Relaxed structures from a DFT study of Mg on Ga's site at the intrinsic stacking fault on (111) in GaP (F-43m)

They can include metastable forms, forms that only their symmetry keeps from distorting, and reference structures, such as a clean host or a free molecule. Many lattices were held, and may come from another functional. Learned potentials proposed many of the starting structures, and made any amorphous part.

A periodic cell with the fault and a point defect at one site (95 Ga, 1 Mg and 96 P atoms, charge -1), relaxed in r2SCAN:
192
Lattice="11.5961 -6.695 0 0 13.3901 0 0 0 25.2799" pbc="T T T"
Ga 0.013 0.005 0.007
Ga 3.856 0.005 0.007
Ga 1.935 3.334 0.007
P 9.667 -3.351 2.346
P 5.802 -3.349 2.349
P 7.733 -0.005 2.349
P 5.798 3.344 2.346
P 9.663 3.346 2.349
P 0.003 6.694 2.349
P 3.866 6.694 2.349
P 7.732 6.691 2.349
P 1.934 10.042 2.346
P 3.882 -0.011 2.375
P 1.935 3.362 2.376
P 11.583 6.684 2.376
Ga 1.935 -1.117 3.139
Ga 9.667 -1.119 3.132
Ga 0.003 2.229 3.139
Ga 3.866 2.228 3.139
Ga 7.731 2.228 3.132
Ga 5.798 5.576 3.132
Ga 0.001 8.926 3.132
Ga 3.867 8.926 3.132
Ga 7.734 8.923 3.132
Ga 5.808 -1.123 3.151
Ga 1.935 5.586 3.151
Ga 9.657 5.572 3.151
P 7.733 -4.465 5.504
P 5.804 -1.121 5.518
P 9.665 -1.118 5.504
P -0.001 2.231 5.51
P 3.867 2.231 5.51
P 7.73 2.229 5.504
P 1.933 5.584 5.518
P 5.798 5.576 5.504
P 9.658 5.574 5.518
P 0.001 8.926 5.504
P 3.866 8.926 5.504
P 1.933 12.271 5.51
Ga 7.736 -2.236 6.299
Ga 1.934 1.114 6.294
Ga 5.8 1.114 6.296
Ga 9.664 1.114 6.29
Ga 0.001 4.462 6.296
Ga 3.866 4.462 6.296
Ga 7.727 4.459 6.299
Ga 1.934 7.815 6.299
Ga 5.799 7.809 6.29
Ga 9.663 7.809 6.296
Ga 0 11.156 6.296
Ga 3.866 11.156 6.296
P 9.663 -5.579 8.663
P 3.864 -2.232 8.663
P 7.732 -2.233 8.664
P 11.595 -2.232 8.663
P 1.932 1.116 8.661
P 5.797 1.116 8.663
P 9.662 1.116 8.657
P 3.865 4.463 8.663
P 7.728 4.462 8.665
P 1.932 7.813 8.664
P 5.797 7.81 8.657
P 0 11.158 8.663
Ga 9.664 -3.348 9.46
Ga 0 0 9.457
Ga 3.865 0 9.457
Ga 7.731 0 9.455
Ga 11.594 0.001 9.454
Ga 1.932 3.348 9.457
Ga 5.796 3.347 9.461
Ga 9.663 3.347 9.455
Ga 3.865 6.695 9.455
Ga 7.729 6.696 9.455
Ga 1.932 10.044 9.46
Ga 5.797 10.041 9.454
P 9.662 -3.346 11.834
P -0.001 0.002 11.832
P 3.863 0.002 11.833
P 7.73 0.003 11.83
P 11.593 0.001 11.829
P 1.931 3.348 11.833
P 5.797 3.349 11.835
P 9.664 3.348 11.83
P 3.866 6.696 11.83
P 7.729 6.699 11.83
P 1.931 10.044 11.835
P 5.795 10.043 11.829
Ga 9.662 -5.578 12.632
Ga 3.864 -2.23 12.632
Ga 7.726 -2.228 12.626
Ga 1.931 1.117 12.636
Ga 5.796 1.117 12.632
Ga 9.662 1.117 12.633
Ga -0.001 4.465 12.632
Ga 3.863 4.465 12.632
Ga 7.733 4.467 12.626
Ga 11.594 4.465 12.632
Ga 1.931 7.808 12.626
Ga 5.796 7.812 12.633
P 9.664 -5.575 15.003
P 3.862 -2.228 15.003
P 7.721 -2.224 14.996
P 1.932 1.118 15.008
P 5.795 1.12 15.003
P 9.663 1.118 15.006
P -0.001 4.463 15.004
P 3.865 4.464 15.003
P 7.739 4.471 14.996
P 1.932 7.803 14.996
P 5.797 7.813 15.006
P 0.001 11.162 15.003
Ga 5.793 -3.344 15.801
Ga 9.652 -3.339 15.787
Ga 0 0.003 15.81
Ga 3.864 0.003 15.809
Ga 7.727 0.005 15.801
Ga 11.595 -0.002 15.801
Ga 1.932 3.349 15.809
Ga 5.809 3.356 15.787
Ga 9.667 3.351 15.801
Ga 3.866 6.693 15.801
Ga 7.734 6.7 15.801
Ga 1.932 10.032 15.787
P 9.648 -3.337 18.138
P 5.814 3.358 18.138
P 1.933 10.026 18.138
P 5.793 -3.343 18.162
P 0.007 0.005 18.167
P 3.86 0.005 18.166
P 7.726 0.006 18.162
P 1.933 3.342 18.166
P 9.67 3.352 18.162
P 0 6.691 18.162
P 3.866 6.691 18.162
P 7.736 6.701 18.162
Ga 7.728 -4.456 18.952
Ga 11.571 -4.447 18.956
Ga 5.791 -1.109 18.959
Ga 9.657 -1.114 18.952
Ga 3.891 2.248 18.957
Ga 7.735 2.239 18.952
Ga 1.933 5.571 18.958
Ga 5.805 5.581 18.952
Ga 9.672 5.586 18.959
Ga 0.004 8.923 18.952
Ga 3.863 8.923 18.952
Ga 1.934 12.246 18.957
P 11.524 -4.421 21.286
P 5.79 -1.11 21.323
P 9.648 -1.1 21.317
P 7.755 2.24 21.317
P 11.593 2.208 21.317
P 3.941 2.275 21.286
P 1.934 5.568 21.322
P 5.818 5.595 21.317
P 9.675 5.586 21.323
P 3.871 8.904 21.317
P 7.71 8.935 21.317
P 1.934 12.189 21.287
Ga 9.654 -5.555 22.088
Ga 7.722 -2.225 22.099
Ga 11.572 -2.234 22.088
Mg 1.935 1.116 22.112
Ga 5.811 1.14 22.087
Ga 9.665 1.116 22.103
Ga 3.894 4.462 22.088
Ga 7.744 4.47 22.099
Ga 1.935 7.798 22.099
Ga 5.8 7.811 22.103
Ga 0.016 11.137 22.088
Ga 3.852 11.138 22.088
P 9.671 -5.584 24.469
P 3.866 -2.227 24.469
P 7.732 -2.233 24.472
P 5.794 1.112 24.468
P 9.665 1.114 24.475
P 0.007 4.458 24.469
P 3.862 4.458 24.468
P 7.734 4.463 24.472
P 1.935 7.808 24.471
P 5.8 7.809 24.475
P 0.003 11.163 24.469
P 1.935 1.115 24.575
Ga 9.669 -3.351 25.251
Ga 5.794 -3.345 25.253
Ga 7.726 0.002 25.254
Ga 5.797 3.344 25.25
Ga 9.672 3.35 25.254
Ga 0.002 6.686 25.254
Ga 3.867 6.686 25.254
Ga 7.739 6.697 25.255
Ga 1.935 10.045 25.251

A periodic cell with the fault and a point defect at one site (95 Ga, 1 Mg and 96 P atoms, charge -1), relaxed in r2SCAN:
192
Lattice="11.5961 -6.695 0 0 13.3901 0 0 0 25.2799" pbc="T T T"
P 9.668 -3.35 2.345
P 5.797 -3.346 2.348
P 3.86 -0.001 2.345
P 1.928 3.345 2.345
P 5.799 3.349 2.347
P 9.664 3.354 2.345
P 0 6.694 2.347
P 7.736 6.693 2.345
P 1.932 10.049 2.345
P 7.731 0 2.35
P 3.866 6.696 2.35
P 0 0.001 2.451
Ga 7.735 -4.465 3.128
Ga 5.792 -1.112 3.13
Ga 9.664 -1.122 3.13
Ga 3.862 2.23 3.127
Ga 7.737 2.236 3.13
Ga 1.933 5.573 3.13
Ga 5.805 5.583 3.13
Ga 0 8.932 3.127
Ga 3.859 8.931 3.13
Ga 1.922 -1.109 3.162
Ga 0 2.22 3.162
Ga 9.674 5.586 3.162
P 7.732 -4.463 5.503
P 1.948 -1.123 5.531
P 5.799 -1.117 5.505
P 9.665 -1.113 5.505
P 3.864 2.232 5.503
P 7.729 2.233 5.505
P 0 2.251 5.531
P 1.932 5.582 5.505
P 5.797 5.578 5.505
P 9.648 5.572 5.531
P 0 8.929 5.503
P 3.868 8.928 5.505
Ga 9.665 -5.578 6.294
Ga 3.874 -2.235 6.307
Ga 7.733 -2.231 6.289
Ga 1.932 1.117 6.294
Ga 5.797 1.116 6.289
Ga 9.663 1.119 6.289
Ga 0 4.474 6.307
Ga 3.863 4.464 6.289
Ga 7.723 4.46 6.307
Ga 1.933 7.814 6.289
Ga 5.8 7.811 6.289
Ga 0 11.161 6.294
P 9.662 -5.577 8.664
P 3.871 -2.234 8.673
P 7.732 -2.23 8.66
P 1.934 1.118 8.664
P 5.797 1.117 8.66
P 9.663 1.118 8.66
P 0 4.472 8.673
P 3.864 4.465 8.66
P 7.725 4.461 8.673
P 1.933 7.813 8.66
P 5.799 7.812 8.66
P 0 11.158 8.664
Ga 5.803 -3.349 9.46
Ga 9.663 -3.345 9.456
Ga 0 0.002 9.453
Ga 3.866 0.001 9.456
Ga 7.731 0.002 9.453
Ga 1.933 3.35 9.456
Ga 5.793 3.346 9.46
Ga 9.663 3.349 9.456
Ga 0 6.703 9.46
Ga 3.865 6.697 9.453
Ga 7.73 6.696 9.456
Ga 1.933 10.044 9.456
P 5.8 -3.347 11.837
P 9.662 -3.346 11.834
P 0 0.001 11.833
P 3.865 0.002 11.834
P 7.73 0.001 11.832
P 1.933 3.349 11.834
P 5.796 3.348 11.837
P 9.664 3.348 11.834
P 0 6.699 11.837
P 3.865 6.696 11.832
P 7.73 6.697 11.834
P 1.932 10.043 11.834
Ga 9.663 -5.578 12.631
Ga 3.864 -2.23 12.628
Ga 7.731 -2.23 12.633
Ga 1.932 1.117 12.631
Ga 5.798 1.116 12.633
Ga 9.662 1.117 12.632
Ga 0 4.464 12.628
Ga 3.864 4.465 12.632
Ga 7.731 4.465 12.627
Ga 1.933 7.812 12.632
Ga 5.797 7.811 12.633
Ga -0.001 11.16 12.631
P 9.664 -5.579 15.006
P 3.862 -2.229 15.001
P 7.73 -2.23 15.007
P 1.932 1.116 15.006
P 5.798 1.117 15.007
P 9.663 1.116 15.007
P 0 4.461 15.001
P 3.865 4.465 15.007
P 7.733 4.466 15.001
P 1.933 7.811 15.007
P 5.797 7.812 15.007
P 0 11.16 15.006
Ga 5.793 -3.344 15.795
Ga 9.664 -3.347 15.8
Ga 0 0.001 15.804
Ga 3.865 0.001 15.8
Ga 7.731 0.001 15.803
Ga 1.932 3.348 15.8
Ga 9.663 3.349 15.8
Ga 5.802 3.351 15.795
Ga 0 6.691 15.795
Ga 3.865 6.696 15.803
Ga 7.731 6.696 15.8
Ga 1.932 10.044 15.8
P 5.789 -3.342 18.154
P 9.663 -3.35 18.161
P 0 0 18.165
P 3.863 0.001 18.161
P 7.73 0 18.165
P 1.932 3.345 18.161
P 9.665 3.349 18.16
P 5.807 3.353 18.154
P 0 6.685 18.154
P 3.865 6.695 18.165
P 7.732 6.696 18.161
P 1.931 10.044 18.161
Ga 7.72 -4.457 18.941
Ga 3.876 2.238 18.941
Ga 0 8.915 18.941
Ga 1.932 -1.115 18.965
Ga 5.795 -1.113 18.956
Ga 9.663 -1.12 18.956
Ga 0 2.231 18.965
Ga 7.735 2.233 18.955
Ga 1.933 5.575 18.956
Ga 5.801 5.582 18.956
Ga 9.664 5.58 18.965
Ga 3.861 8.928 18.956
P 7.715 -4.455 21.294
P 1.927 -1.112 21.323
P 5.793 -1.113 21.318
P 9.663 -1.122 21.318
P 0 2.224 21.323
P 3.881 2.24 21.293
P 7.736 2.234 21.318
P 1.933 5.573 21.318
P 5.803 5.583 21.318
P 9.669 5.583 21.323
P 0 8.909 21.293
P 3.86 8.929 21.318
Ga 9.637 -5.564 22.113
Ga 3.857 -2.227 22.114
Ga 7.724 -2.232 22.108
Ga 1.959 1.131 22.113
Ga 5.801 1.121 22.108
Ga 9.666 1.11 22.108
Ga 0 4.454 22.114
Ga 3.872 4.463 22.108
Ga 7.739 4.468 22.114
Ga 1.93 7.805 22.107
Ga 5.795 7.816 22.108
Ga 0 11.128 22.113
P 9.589 -5.536 24.442
P 2.007 1.159 24.442
P 0 11.073 24.442
P 3.855 -2.225 24.478
P 7.713 -2.216 24.473
P 5.821 1.124 24.473
P 9.659 1.092 24.473
P 0 4.451 24.478
P 3.884 4.479 24.473
P 7.742 4.47 24.478
P 1.937 7.788 24.473
P 5.776 7.819 24.473
Ga 9.637 -3.35 25.244
Ga 3.877 0.025 25.244
Ga 1.96 3.345 25.244
Ga 9.679 3.326 25.244
Ga 7.72 6.72 25.244
Ga 1.917 10.021 25.244
Ga 5.787 -3.341 25.255
Mg 0 0 25.268
Ga 7.731 0 25.258
Ga 5.81 3.354 25.254
Ga 0 6.682 25.254
Ga 3.866 6.695 25.258
